Relaxed structures from a DFT study of HCl adsorbed on Ni/Si-terminated NiSi(111) precovered with 6.9 Cl per nm²

They can include metastable forms and reference structures, such as a clean host or a free molecule. Learned potentials proposed many of the starting structures, and made any amorphous part.

A slab (Cl9HNi42Si48), relaxed in rev-vdW-DF2 with the first 51 atoms held:
100
Lattice="12.2077 0 0 -3.6401 9.4845 0 0 0 25" pbc="T T F"
Si 10.925 0.632 6
Si 5.643 3.794 6
Si 0.36 6.955 6
Ni 10.224 2.833 6.214
Ni 4.942 5.995 6.214
Ni -0.341 9.156 6.214
Si 5.426 0.475 6.349
Si 0.144 3.637 6.349
Si 7.069 6.798 6.349
Si 1.746 1.488 6.425
Si 8.671 4.65 6.425
Si 3.389 7.811 6.425
Ni 3.874 2.291 6.56
Ni -1.409 5.453 6.56
Ni 5.516 8.614 6.56
Si 8.455 1.331 6.774
Si 3.172 4.492 6.774
Si -2.11 7.654 6.774
Ni 6.365 2.25 7.511
Ni 1.083 5.412 7.511
Ni 8.008 8.573 7.511
Ni -0.119 1.743 7.78
Ni 6.806 4.905 7.78
Ni 1.523 8.066 7.78
Si 9.998 2.662 8.517
Si 4.716 5.824 8.517
Si -0.567 8.985 8.517
Ni 2.372 1.702 8.731
Ni 9.297 4.863 8.731
Ni 4.015 8.025 8.731
Si 6.102 0.357 8.942
Si 4.499 2.505 8.866
Si 0.82 3.518 8.942
Si -0.783 5.667 8.866
Si 7.745 6.68 8.942
Si 6.142 8.828 8.866
Ni 8.229 1.16 9.077
Ni 2.947 4.321 9.077
Ni -2.336 7.483 9.077
Si 0.603 0.2 9.291
Si 7.528 3.361 9.291
Si 2.246 6.522 9.291
Ni 10.721 1.119 10.028
Ni 5.438 4.28 10.028
Ni 0.156 7.441 10.028
Ni 4.236 0.612 10.296
Ni -1.046 3.773 10.296
Ni 5.879 6.934 10.296
Si 2.147 1.531 11.033
Si 9.072 4.692 11.033
Si 3.789 7.854 11.033
Ni 1.441 3.746 11.188
Ni 8.367 6.929 11.23
Ni 6.703 0.589 11.276
Si 8.848 1.39 11.417
Si 5.158 2.399 11.394
Si 3.574 4.53 11.419
Si -1.705 7.702 11.416
Si 6.794 8.73 11.398
Si -0.122 5.555 11.456
Ni 2.036 6.322 11.536
Ni 0.387 0.053 11.587
Ni 7.32 3.21 11.573
Si -0.315 2.25 11.763
Si 6.622 5.407 11.762
Si 1.313 8.535 11.779
Ni 4.44 6.253 12.73
Ni -0.868 9.439 12.74
Ni 3.288 2.626 12.829
Ni 9.701 3.106 12.782
Ni 4.941 8.95 12.832
Ni -1.988 5.785 12.863
Si 1.293 3.535 13.537
Si 6.554 0.237 13.642
Ni 5.775 2.458 13.552
Ni 0.496 5.721 13.641
Si 8.219 6.665 13.571
Ni 7.369 8.814 13.577
Ni -0.475 1.879 13.904
Ni 6.451 5.051 13.918
Si 2.546 6.607 13.873
Si 7.818 3.17 14.015
Ni 1.077 8.256 13.952
Si -2.763 9.436 13.992
Si 4.297 4.244 14.092
Si 9.551 1.098 14.154
Si -1.069 7.426 14.195
Si 4.183 1.016 14.265
Si -1.057 4.149 14.28
Si 5.809 7.303 14.274
Cl 0.663 1.116 15.849
Cl 7.546 4.266 15.909
Cl 3.706 4.371 16.099
Cl 9.108 1.166 16.212
Cl 4.031 1 16.332
Cl -1.215 4.152 16.348
Cl 5.488 7.328 16.318
Cl -1.528 7.481 16.285
H 0.646 7.306 17.183
Cl 1.925 7.261 17.438

A slab (Cl9HNi42Si48), relaxed in rev-vdW-DF2 with the first 51 atoms held:
100
Lattice="12.2077 0 0 -3.6401 9.4845 0 0 0 25" pbc="T T F"
Si 10.925 0.632 6
Si 5.643 3.794 6
Si 0.36 6.955 6
Ni 10.224 2.833 6.214
Ni 4.942 5.995 6.214
Ni -0.341 9.156 6.214
Si 5.426 0.475 6.349
Si 0.144 3.637 6.349
Si 7.069 6.798 6.349
Si 1.746 1.488 6.425
Si 8.671 4.65 6.425
Si 3.389 7.811 6.425
Ni 3.874 2.291 6.56
Ni -1.409 5.453 6.56
Ni 5.516 8.614 6.56
Si 8.455 1.331 6.774
Si 3.172 4.492 6.774
Si -2.11 7.654 6.774
Ni 6.365 2.25 7.511
Ni 1.083 5.412 7.511
Ni 8.008 8.573 7.511
Ni -0.119 1.743 7.78
Ni 6.806 4.905 7.78
Ni 1.523 8.066 7.78
Si 9.998 2.662 8.517
Si 4.716 5.824 8.517
Si -0.567 8.985 8.517
Ni 2.372 1.702 8.731
Ni 9.297 4.863 8.731
Ni 4.015 8.025 8.731
Si 6.102 0.357 8.942
Si 4.499 2.505 8.866
Si 0.82 3.518 8.942
Si -0.783 5.667 8.866
Si 7.745 6.68 8.942
Si 6.142 8.828 8.866
Ni 8.229 1.16 9.077
Ni 2.947 4.321 9.077
Ni -2.336 7.483 9.077
Si 0.603 0.2 9.291
Si 7.528 3.361 9.291
Si 2.246 6.522 9.291
Ni 10.721 1.119 10.028
Ni 5.438 4.28 10.028
Ni 0.156 7.441 10.028
Ni 4.236 0.612 10.296
Ni -1.046 3.773 10.296
Ni 5.879 6.934 10.296
Si 2.147 1.531 11.033
Si 9.072 4.692 11.033
Si 3.789 7.854 11.033
Ni 6.724 0.584 11.187
Ni 1.442 3.768 11.231
Ni 8.345 6.912 11.276
Si 8.857 1.369 11.42
Si 3.578 4.542 11.416
Si -0.132 5.568 11.397
Si -1.717 7.714 11.417
Si 6.8 8.722 11.394
Si 5.16 2.393 11.456
Ni 7.318 3.16 11.536
Ni 0.395 0.049 11.573
Ni 2.03 6.377 11.588
Si -0.304 2.245 11.762
Si 6.595 5.373 11.78
Si 1.326 8.573 11.763
Ni 9.723 3.092 12.731
Ni 4.414 6.28 12.738
Ni -1.985 5.79 12.832
Ni 4.929 8.951 12.83
Ni -0.864 9.428 12.781
Ni 3.293 2.624 12.864
Si 6.576 0.378 13.536
Ni 5.775 2.562 13.641
Si 1.294 3.505 13.572
Ni 0.441 5.654 13.576
Si 8.194 6.561 13.642
Ni 7.416 8.783 13.552
Ni -0.474 1.889 13.918
Si 7.826 3.449 13.873
Ni 1.17 8.201 13.904
Si 0.892 0.007 14.016
Ni 6.356 5.097 13.953
Si 2.519 6.265 13.993
Si 9.578 1.085 14.094
Si 4.21 4.264 14.201
Si -1.014 7.422 14.154
Si 4.226 0.986 14.278
Si -1.116 4.141 14.274
Si 5.824 7.341 14.265
Cl 2.307 7.436 15.846
Cl 0.623 1.104 15.909
Cl 8.991 1.208 16.101
Cl -1.453 7.487 16.213
Cl 4.071 0.984 16.346
Cl -1.436 4.165 16.319
Cl 3.756 4.313 16.293
Cl 5.674 7.318 16.332
H 5.93 4.129 17.192
Cl 7.207 4.091 17.458

A slab (Cl9HNi42Si48), relaxed in rev-vdW-DF2 with the first 51 atoms held:
100
Lattice="12.2077 0 0 -3.6401 9.4845 0 0 0 25" pbc="T T F"
Si 10.925 0.632 6
Si 5.643 3.794 6
Si 0.36 6.955 6
Ni 10.224 2.833 6.214
Ni 4.942 5.995 6.214
Ni -0.341 9.156 6.214
Si 5.426 0.475 6.349
Si 0.144 3.637 6.349
Si 7.069 6.798 6.349
Si 1.746 1.488 6.425
Si 8.671 4.65 6.425
Si 3.389 7.811 6.425
Ni 3.874 2.291 6.56
Ni -1.409 5.453 6.56
Ni 5.516 8.614 6.56
Si 8.455 1.331 6.774
Si 3.172 4.492 6.774
Si -2.11 7.654 6.774
Ni 6.365 2.25 7.511
Ni 1.083 5.412 7.511
Ni 8.008 8.573 7.511
Ni -0.119 1.743 7.78
Ni 6.806 4.905 7.78
Ni 1.523 8.066 7.78
Si 9.998 2.662 8.517
Si 4.716 5.824 8.517
Si -0.567 8.985 8.517
Ni 2.372 1.702 8.731
Ni 9.297 4.863 8.731
Ni 4.015 8.025 8.731
Si 6.102 0.357 8.942
Si 4.499 2.505 8.866
Si 0.82 3.518 8.942
Si -0.783 5.667 8.866
Si 7.745 6.68 8.942
Si 6.142 8.828 8.866
Ni 8.229 1.16 9.077
Ni 2.947 4.321 9.077
Ni -2.336 7.483 9.077
Si 0.603 0.2 9.291
Si 7.528 3.361 9.291
Si 2.246 6.522 9.291
Ni 10.721 1.119 10.028
Ni 5.438 4.28 10.028
Ni 0.156 7.441 10.028
Ni 4.236 0.612 10.296
Ni -1.046 3.773 10.296
Ni 5.879 6.934 10.296
Si 2.147 1.531 11.033
Si 9.072 4.692 11.033
Si 3.789 7.854 11.033
Ni 6.717 0.602 11.237
Ni 1.438 3.762 11.233
Ni 8.369 6.917 11.217
Si 8.859 1.382 11.418
Si 5.155 2.405 11.395
Si 3.567 4.548 11.413
Si -0.133 5.562 11.404
Si -1.712 7.714 11.409
Si 6.808 8.718 11.417
Ni 0.385 0.054 11.59
Ni 7.32 3.221 11.614
Ni 2.028 6.369 11.579
Si -0.323 2.248 11.776
Si 6.607 5.407 11.764
Si 1.316 8.564 11.77
Ni 9.745 3.157 12.651
Ni 3.297 2.616 12.844
Ni -1.988 5.787 12.847
Ni 4.423 6.247 12.778
Ni 4.924 8.899 12.825
Ni -0.868 9.427 12.759
Si 6.56 0.284 13.578
Ni 5.752 2.464 13.558
Si 1.301 3.495 13.572
Ni 0.459 5.648 13.576
Si 8.249 6.706 13.569
Ni 7.353 8.844 13.617
Ni -0.503 1.872 13.937
Ni 6.518 4.99 13.913
Ni 1.145 8.175 13.918
Si 9.503 1.168 13.98
Si 2.531 6.293 14.008
Si -2.757 9.429 14.001
Si 7.858 2.944 14.066
Si 4.3 4.246 14.134
Si -1.043 7.412 14.173
Si 4.198 0.962 14.273
Si -1.092 4.13 14.262
Si 5.871 7.248 14.254
Cl 0.672 1.066 15.882
Cl 7.608 4.192 15.864
Cl 2.294 7.356 15.911
Cl 3.916 4.31 16.205
Cl -1.444 7.42 16.243
Cl 4.037 0.97 16.337
Cl -1.291 4.054 16.331
Cl 5.755 7.355 16.357
H 4.741 9.266 16.973
Cl 7.889 0.972 17.194

A slab (Cl9HNi42Si48), relaxed in rev-vdW-DF2 with the first 51 atoms held:
100
Lattice="12.2077 0 0 -3.6401 9.4845 0 0 0 25" pbc="T T F"
Si 10.925 0.632 6
Si 5.643 3.794 6
Si 0.36 6.955 6
Ni 10.224 2.833 6.214
Ni 4.942 5.995 6.214
Ni -0.341 9.156 6.214
Si 5.426 0.475 6.349
Si 0.144 3.637 6.349
Si 7.069 6.798 6.349
Si 1.746 1.488 6.425
Si 8.671 4.65 6.425
Si 3.389 7.811 6.425
Ni 3.874 2.291 6.56
Ni -1.409 5.453 6.56
Ni 5.516 8.614 6.56
Si 8.455 1.331 6.774
Si 3.172 4.492 6.774
Si -2.11 7.654 6.774
Ni 6.365 2.25 7.511
Ni 1.083 5.412 7.511
Ni 8.008 8.573 7.511
Ni -0.119 1.743 7.78
Ni 6.806 4.905 7.78
Ni 1.523 8.066 7.78
Si 9.998 2.662 8.517
Si 4.716 5.824 8.517
Si -0.567 8.985 8.517
Ni 2.372 1.702 8.731
Ni 9.297 4.863 8.731
Ni 4.015 8.025 8.731
Si 6.102 0.357 8.942
Si 4.499 2.505 8.866
Si 0.82 3.518 8.942
Si -0.783 5.667 8.866
Si 7.745 6.68 8.942
Si 6.142 8.828 8.866
Ni 8.229 1.16 9.077
Ni 2.947 4.321 9.077
Ni -2.336 7.483 9.077
Si 0.603 0.2 9.291
Si 7.528 3.361 9.291
Si 2.246 6.522 9.291
Ni 10.721 1.119 10.028
Ni 5.438 4.28 10.028
Ni 0.156 7.441 10.028
Ni 4.236 0.612 10.296
Ni -1.046 3.773 10.296
Ni 5.879 6.934 10.296
Si 2.147 1.531 11.033
Si 9.072 4.692 11.033
Si 3.789 7.854 11.033
Ni 1.44 3.745 11.185
Ni 8.366 6.929 11.227
Ni 6.704 0.589 11.273
Si 8.849 1.393 11.415
Si 5.157 2.399 11.396
Si 3.573 4.527 11.417
Si -1.706 7.702 11.419
Si 6.796 8.729 11.404
Si -0.123 5.555 11.457
Ni 2.036 6.323 11.537
Ni 0.388 0.051 11.583
Ni 7.318 3.213 11.578
Si -0.318 2.249 11.764
Si 6.623 5.409 11.763
Si 1.312 8.534 11.777
Ni 4.441 6.253 12.722
Ni 3.282 2.627 12.831
Ni 9.699 3.112 12.778
Ni 4.942 8.954 12.834
Ni -0.873 9.432 12.753
Ni -1.991 5.791 12.862
Si 1.284 3.536 13.53
Si 6.554 0.248 13.636
Ni 5.762 2.464 13.556
Ni 0.498 5.723 13.64
Si 8.214 6.667 13.572
Ni 7.371 8.821 13.589
Ni -0.489 1.894 13.908
Ni 6.448 5.046 13.917
Si 2.55 6.612 13.871
Si 7.812 3.15 14.016
Ni 1.084 8.26 13.951
Si -2.765 9.474 13.993
Si 4.287 4.25 14.096
Si 9.541 1.103 14.162
Si -1.056 7.421 14.2
Si 4.181 1.015 14.268
Si -1.066 4.162 14.283
Si 5.805 7.301 14.269
Cl 0.693 1.171 15.84
Cl 7.542 4.262 15.902
Cl 3.671 4.371 16.102
Cl 9.126 1.159 16.246
Cl -1.546 7.51 16.246
Cl 4.065 0.963 16.338
Cl -1.23 4.171 16.347
Cl 5.43 7.312 16.305
H 7.152 9.377 17.774
Cl 7.855 8.858 18.733

A slab (Cl9HNi42Si48), relaxed in rev-vdW-DF2 with the first 51 atoms held:
100
Lattice="12.2077 0 0 -3.6401 9.4845 0 0 0 25" pbc="T T F"
Si 10.925 0.632 6
Si 5.643 3.794 6
Si 0.36 6.955 6
Ni 10.224 2.833 6.214
Ni 4.942 5.995 6.214
Ni -0.341 9.156 6.214
Si 5.426 0.475 6.349
Si 0.144 3.637 6.349
Si 7.069 6.798 6.349
Si 1.746 1.488 6.425
Si 8.671 4.65 6.425
Si 3.389 7.811 6.425
Ni 3.874 2.291 6.56
Ni -1.409 5.453 6.56
Ni 5.516 8.614 6.56
Si 8.455 1.331 6.774
Si 3.172 4.492 6.774
Si -2.11 7.654 6.774
Ni 6.365 2.25 7.511
Ni 1.083 5.412 7.511
Ni 8.008 8.573 7.511
Ni -0.119 1.743 7.78
Ni 6.806 4.905 7.78
Ni 1.523 8.066 7.78
Si 9.998 2.662 8.517
Si 4.716 5.824 8.517
Si -0.567 8.985 8.517
Ni 2.372 1.702 8.731
Ni 9.297 4.863 8.731
Ni 4.015 8.025 8.731
Si 6.102 0.357 8.942
Si 4.499 2.505 8.866
Si 0.82 3.518 8.942
Si -0.783 5.667 8.866
Si 7.745 6.68 8.942
Si 6.142 8.828 8.866
Ni 8.229 1.16 9.077
Ni 2.947 4.321 9.077
Ni -2.336 7.483 9.077
Si 0.603 0.2 9.291
Si 7.528 3.361 9.291
Si 2.246 6.522 9.291
Ni 10.721 1.119 10.028
Ni 5.438 4.28 10.028
Ni 0.156 7.441 10.028
Ni 4.236 0.612 10.296
Ni -1.046 3.773 10.296
Ni 5.879 6.934 10.296
Si 2.147 1.531 11.033
Si 9.072 4.692 11.033
Si 3.789 7.854 11.033
Ni 6.717 0.602 11.237
Ni 1.438 3.762 11.232
Ni 8.369 6.917 11.217
Si 8.859 1.381 11.418
Si 5.155 2.405 11.394
Si 3.567 4.548 11.414
Si -0.133 5.562 11.404
Si -1.711 7.713 11.409
Si 6.809 8.718 11.417
Ni 0.386 0.054 11.59
Ni 7.32 3.221 11.614
Ni 2.028 6.368 11.577
Si -0.322 2.248 11.776
Si 6.607 5.407 11.764
Si 1.317 8.563 11.771
Ni 9.745 3.156 12.651
Ni 3.297 2.615 12.843
Ni -1.987 5.786 12.847
Ni 4.423 6.246 12.781
Ni 4.924 8.898 12.826
Ni -0.869 9.427 12.76
Si 6.559 0.281 13.578
Ni 5.753 2.461 13.557
Si 1.301 3.494 13.571
Ni 0.461 5.648 13.577
Si 8.249 6.704 13.568
Ni 7.353 8.843 13.617
Ni -0.504 1.872 13.937
Ni 6.519 4.989 13.913
Ni 1.142 8.177 13.919
Si 9.503 1.167 13.981
Si 2.532 6.303 14.009
Si -2.758 9.431 14.001
Si 7.859 2.944 14.065
Si 4.304 4.244 14.131
Si -1.043 7.411 14.173
Si 4.197 0.963 14.274
Si -1.091 4.13 14.262
Si 5.872 7.247 14.256
Cl 0.669 1.068 15.882
Cl 7.606 4.189 15.865
Cl 2.292 7.359 15.915
Cl 3.908 4.312 16.2
Cl -1.45 7.421 16.242
Cl 4.032 0.973 16.337
Cl -1.293 4.055 16.331
Cl 5.757 7.351 16.36
H 4.742 9.261 16.971
Cl 7.883 0.965 17.187
